Relaxed structures from a DFT study of Co(C2H5)Cl adsorbed on Al/Co-terminated CoAl(110)

They can include metastable forms and reference structures, such as a clean host or a free molecule. Learned potentials proposed many of the starting structures, and made any amorphous part.

A slab (Al32C2ClCo33H5, net moment 0.7 μB), relaxed in rev-vdW-DF2 with the first 32 atoms held:
73
Lattice="9.8332 0 0 -3.2777 9.2708 0 0 0 25" pbc="T T F"
Al 0 0 6
Co 2.458 0 6
Al 4.917 0 6
Co 7.375 0 6
Co -0.819 2.318 6
Al 1.639 2.318 6
Co 4.097 2.318 6
Al 6.555 2.318 6
Al -1.639 4.635 6
Co 0.819 4.635 6
Al 3.278 4.635 6
Co 5.736 4.635 6
Co -2.458 6.953 6
Al 0 6.953 6
Co 2.458 6.953 6
Al 4.917 6.953 6
Co 0.819 1.159 8.007
Al 3.278 1.159 8.007
Co 5.736 1.159 8.007
Al 8.194 1.159 8.007
Al 0 3.477 8.007
Co 2.458 3.477 8.007
Al 4.917 3.477 8.007
Co 7.375 3.477 8.007
Co -0.819 5.794 8.007
Al 1.639 5.794 8.007
Co 4.097 5.794 8.007
Al 6.555 5.794 8.007
Al -1.639 8.112 8.007
Co 0.819 8.112 8.007
Al 3.278 8.112 8.007
Co 5.736 8.112 8.007
Co -0.788 2.294 10.012
Al 1.647 2.314 10.039
Co 4.11 2.329 9.984
Al 6.568 2.325 9.999
Co 0.821 4.632 9.981
Al 3.285 4.649 10.002
Co 5.737 4.636 9.988
Al 8.19 4.622 9.997
Al 4.908 6.945 10.001
Co 7.372 6.944 9.993
Co 2.425 6.977 10.018
Al -3.275 9.261 10.043
Co -0.82 9.268 10.027
Co 4.098 9.269 9.986
Al 4.917 0.003 10.053
Al -0.005 6.955 10.056
Co 5.806 1.209 11.934
Co 2.498 3.53 11.919
Co 7.397 3.459 11.928
Co -0.846 5.715 11.926
Co 4.087 5.811 11.934
Co 5.684 8.056 11.927
Al 3.384 1.256 12.025
Co 0.856 1.127 12.066
Al 8.203 1.148 12.095
Al 0.005 3.474 12.085
Al 1.637 5.771 12.066
Al -1.706 8.004 12.073
Al 3.278 8.127 12.091
Al 4.954 3.52 12.15
Al 6.536 5.753 12.157
Co 0.773 8.127 12.159
Co 2.408 0.17 13.777
H 1.33 7.671 13.781
Cl 0.69 1.415 14.329
C 0.349 8.039 14.27
H -0.153 7.143 14.656
H 4.941 0.256 15.183
H 3.269 0.79 15.159
C 0.651 9.111 15.285
H 0.441 8.805 16.319

A slab (Al32C2ClCo33H5, net moment 2.5 μB), relaxed in rev-vdW-DF2 with the first 32 atoms held:
73
Lattice="9.8332 0 0 -3.2777 9.2708 0 0 0 25" pbc="T T F"
Al 0 0 6
Co 2.458 0 6
Al 4.917 0 6
Co 7.375 0 6
Co -0.819 2.318 6
Al 1.639 2.318 6
Co 4.097 2.318 6
Al 6.555 2.318 6
Al -1.639 4.635 6
Co 0.819 4.635 6
Al 3.278 4.635 6
Co 5.736 4.635 6
Co -2.458 6.953 6
Al 0 6.953 6
Co 2.458 6.953 6
Al 4.917 6.953 6
Co 0.819 1.159 8.007
Al 3.278 1.159 8.007
Co 5.736 1.159 8.007
Al 8.194 1.159 8.007
Al 0 3.477 8.007
Co 2.458 3.477 8.007
Al 4.917 3.477 8.007
Co 7.375 3.477 8.007
Co -0.819 5.794 8.007
Al 1.639 5.794 8.007
Co 4.097 5.794 8.007
Al 6.555 5.794 8.007
Al -1.639 8.112 8.007
Co 0.819 8.112 8.007
Al 3.278 8.112 8.007
Co 5.736 8.112 8.007
Al 0.015 0.021 9.982
Co 2.461 0 9.996
Co -0.821 2.32 9.997
Al 1.636 2.314 10.016
Co 4.091 2.317 9.992
Al 6.555 2.315 10.012
Co 0.821 4.629 9.993
Al 3.273 4.63 10.023
Co 5.723 4.649 10.022
Al 8.192 4.637 10.013
Co 2.475 6.947 10.022
Al 4.91 6.945 10.039
Al -0.002 6.953 10.012
Co 7.363 6.962 10.008
Al 1.641 9.269 10.014
Co 4.11 9.263 10.01
Co 0.808 1.145 11.933
Co 5.727 1.153 11.934
Co 2.443 3.455 11.932
Co 7.372 3.481 11.934
Co -0.821 5.786 11.933
Co 0.825 8.111 11.935
Co 5.763 8.158 11.949
Co 4.061 5.747 12.048
Al 3.27 1.145 12.142
Al 8.17 1.174 12.139
Al 4.94 3.433 12.093
Al -0.011 3.466 12.142
Al 1.59 5.803 12.092
Al -1.62 8.096 12.131
Al 6.591 5.796 12.164
Al 3.269 8.145 12.173
Co 5.181 7.257 13.844
Cl 3.88 5.48 14.334
H 9.714 -0.001 14.943
C 6.052 8.282 15.223
H -1.815 7.333 15.283
H 5.139 8.42 15.84
C 7.1 7.402 15.887
H 6.746 6.375 16.07
H -2.449 7.821 16.871

A slab (Al32C2ClCo33H5, net moment 0.7 μB), relaxed in rev-vdW-DF2 with the first 32 atoms held:
73
Lattice="9.8332 0 0 -3.2777 9.2708 0 0 0 25" pbc="T T F"
Al 0 0 6
Co 2.458 0 6
Al 4.917 0 6
Co 7.375 0 6
Co -0.819 2.318 6
Al 1.639 2.318 6
Co 4.097 2.318 6
Al 6.555 2.318 6
Al -1.639 4.635 6
Co 0.819 4.635 6
Al 3.278 4.635 6
Co 5.736 4.635 6
Co -2.458 6.953 6
Al 0 6.953 6
Co 2.458 6.953 6
Al 4.917 6.953 6
Co 0.819 1.159 8.007
Al 3.278 1.159 8.007
Co 5.736 1.159 8.007
Al 8.194 1.159 8.007
Al 0 3.477 8.007
Co 2.458 3.477 8.007
Al 4.917 3.477 8.007
Co 7.375 3.477 8.007
Co -0.819 5.794 8.007
Al 1.639 5.794 8.007
Co 4.097 5.794 8.007
Al 6.555 5.794 8.007
Al -1.639 8.112 8.007
Co 0.819 8.112 8.007
Al 3.278 8.112 8.007
Co 5.736 8.112 8.007
Al 4.91 0.001 10.044
Co 7.344 0.023 10.018
Co -0.819 2.321 9.995
Co 4.102 2.313 10.006
Al 6.554 2.325 10.046
Al -1.628 4.646 9.999
Co 0.847 4.616 10.015
Co 5.742 4.652 9.984
Al -0.007 6.939 10.001
Co 2.456 6.952 9.994
Al 4.917 6.969 10.001
Co 7.371 6.955 9.986
Co -0.834 9.259 9.982
Al 6.541 9.267 9.999
Al 1.643 2.321 10.058
Al 3.277 4.63 10.055
Co 0.746 1.109 11.931
Co 7.431 3.542 11.924
Co -0.815 5.786 11.934
Co 4.119 5.874 11.929
Co 0.782 8.038 11.92
Co 5.713 8.135 11.931
Al 3.186 1.066 12.01
Al 4.973 3.583 12.016
Co 5.686 1.194 12.085
Al 8.175 1.177 12.113
Al 0.013 3.478 12.116
Al 1.636 5.78 12.111
Al 6.574 5.842 12.146
Al -1.674 8.075 12.146
Al 3.263 8.123 12.104
Co 2.484 3.469 12.168
Co 4.039 2.323 13.709
C 2.455 3.457 14.258
Cl 5.695 1.11 14.367
H 1.446 3.074 14.485
H 3.628 5.266 14.712
H 1.865 5.5 14.765
H 3.027 2.657 14.947
C 2.678 4.786 14.99
H 2.678 4.641 16.085

A slab (Al32C2ClCo33H5, net moment 2.5 μB), relaxed in rev-vdW-DF2 with the first 32 atoms held:
73
Lattice="9.8332 0 0 -3.2777 9.2708 0 0 0 25" pbc="T T F"
Al 0 0 6
Co 2.458 0 6
Al 4.917 0 6
Co 7.375 0 6
Co -0.819 2.318 6
Al 1.639 2.318 6
Co 4.097 2.318 6
Al 6.555 2.318 6
Al -1.639 4.635 6
Co 0.819 4.635 6
Al 3.278 4.635 6
Co 5.736 4.635 6
Co -2.458 6.953 6
Al 0 6.953 6
Co 2.458 6.953 6
Al 4.917 6.953 6
Co 0.819 1.159 8.007
Al 3.278 1.159 8.007
Co 5.736 1.159 8.007
Al 8.194 1.159 8.007
Al 0 3.477 8.007
Co 2.458 3.477 8.007
Al 4.917 3.477 8.007
Co 7.375 3.477 8.007
Co -0.819 5.794 8.007
Al 1.639 5.794 8.007
Co 4.097 5.794 8.007
Al 6.555 5.794 8.007
Al -1.639 8.112 8.007
Co 0.819 8.112 8.007
Al 3.278 8.112 8.007
Co 5.736 8.112 8.007
Al 0.003 0.004 10.016
Al 4.916 0.003 10.012
Co 7.381 0.001 9.992
Al 1.624 2.297 9.982
Co 4.084 2.326 10.01
Al 6.553 2.319 10.014
Co 9.011 2.318 9.996
Al -1.637 4.636 10.012
Co 0.832 4.627 10.008
Al 3.284 4.644 10.039
Co 5.719 4.642 10.022
Co 2.472 6.939 10.022
Co -2.459 6.959 9.992
Al 0.002 6.952 10.013
Al 4.921 6.958 10.023
Co -0.818 9.268 9.997
Co 0.831 1.172 11.933
Co 5.744 1.164 11.934
Co 2.431 3.43 11.949
Co 7.37 3.477 11.935
Co -0.818 5.802 11.933
Co 0.822 8.107 11.934
Co 5.751 8.134 11.931
Co 4.133 5.842 12.048
Al 3.302 1.143 12.139
Al 8.202 1.173 12.142
Al -0.019 3.493 12.132
Al 6.604 5.785 12.092
Al -1.628 8.122 12.142
Al 3.254 8.156 12.093
Al 4.925 3.443 12.173
Al 1.603 5.793 12.165
Co 3.014 4.331 13.843
Cl 4.315 6.107 14.334
H 1.754 2.324 14.945
C 2.146 3.308 15.227
H 0.188 4.273 15.295
H 3.061 3.163 15.841
C 1.106 4.194 15.897
H 1.47 5.217 16.084
H 0.821 3.772 16.879

A slab (Al32C2ClCo33H5, net moment 1.9 μB), relaxed in rev-vdW-DF2 with the first 32 atoms held:
73
Lattice="9.8332 0 0 -3.2777 9.2708 0 0 0 25" pbc="T T F"
Al 0 0 6
Co 2.458 0 6
Al 4.917 0 6
Co 7.375 0 6
Co -0.819 2.318 6
Al 1.639 2.318 6
Co 4.097 2.318 6
Al 6.555 2.318 6
Al -1.639 4.635 6
Co 0.819 4.635 6
Al 3.278 4.635 6
Co 5.736 4.635 6
Co -2.458 6.953 6
Al 0 6.953 6
Co 2.458 6.953 6
Al 4.917 6.953 6
Co 0.819 1.159 8.007
Al 3.278 1.159 8.007
Co 5.736 1.159 8.007
Al 8.194 1.159 8.007
Al 0 3.477 8.007
Co 2.458 3.477 8.007
Al 4.917 3.477 8.007
Co 7.375 3.477 8.007
Co -0.819 5.794 8.007
Al 1.639 5.794 8.007
Co 4.097 5.794 8.007
Al 6.555 5.794 8.007
Al -1.639 8.112 8.007
Co 0.819 8.112 8.007
Al 3.278 8.112 8.007
Co 5.736 8.112 8.007
Co 7.376 0.001 9.985
Co -0.795 2.302 10.008
Al 1.641 2.316 10.043
Co 4.105 2.324 9.989
Al 6.564 2.325 10.003
Co 0.819 4.635 9.988
Al 3.283 4.645 10
Co 5.736 4.635 9.987
Al 8.192 4.626 10.002
Al 4.909 6.944 10.001
Co 7.371 6.943 9.987
Co 2.429 6.973 10.018
Al -3.274 9.27 10.04
Co -0.817 9.269 10.017
Al 0.002 6.957 10.06
Al 1.634 9.268 10.058
Co 5.793 1.203 11.934
Co 2.491 3.537 11.923
Co 7.393 3.469 11.93
Co -0.844 5.722 11.938
Co 4.083 5.798 11.932
Co 5.696 8.063 11.918
Al 3.34 1.246 12.034
Al -1.69 8.01 12.029
Co 0.824 1.151 12.062
Al 8.196 1.159 12.097
Al 0.007 3.473 12.108
Al 4.946 3.511 12.145
Al 1.631 5.778 12.087
Al 6.529 5.756 12.147
Al 3.3 8.117 12.075
Co 0.809 8.135 12.188
H 1.45 7.633 13.816
Co -0.81 9.245 13.756
Cl 0.744 1.098 14.394
C 0.747 8.33 14.407
H 5.536 0.625 14.609
H 0.193 7.59 15.023
C 1.614 9.268 15.246
H 4.279 0.677 15.859
H 2.263 8.7 15.937
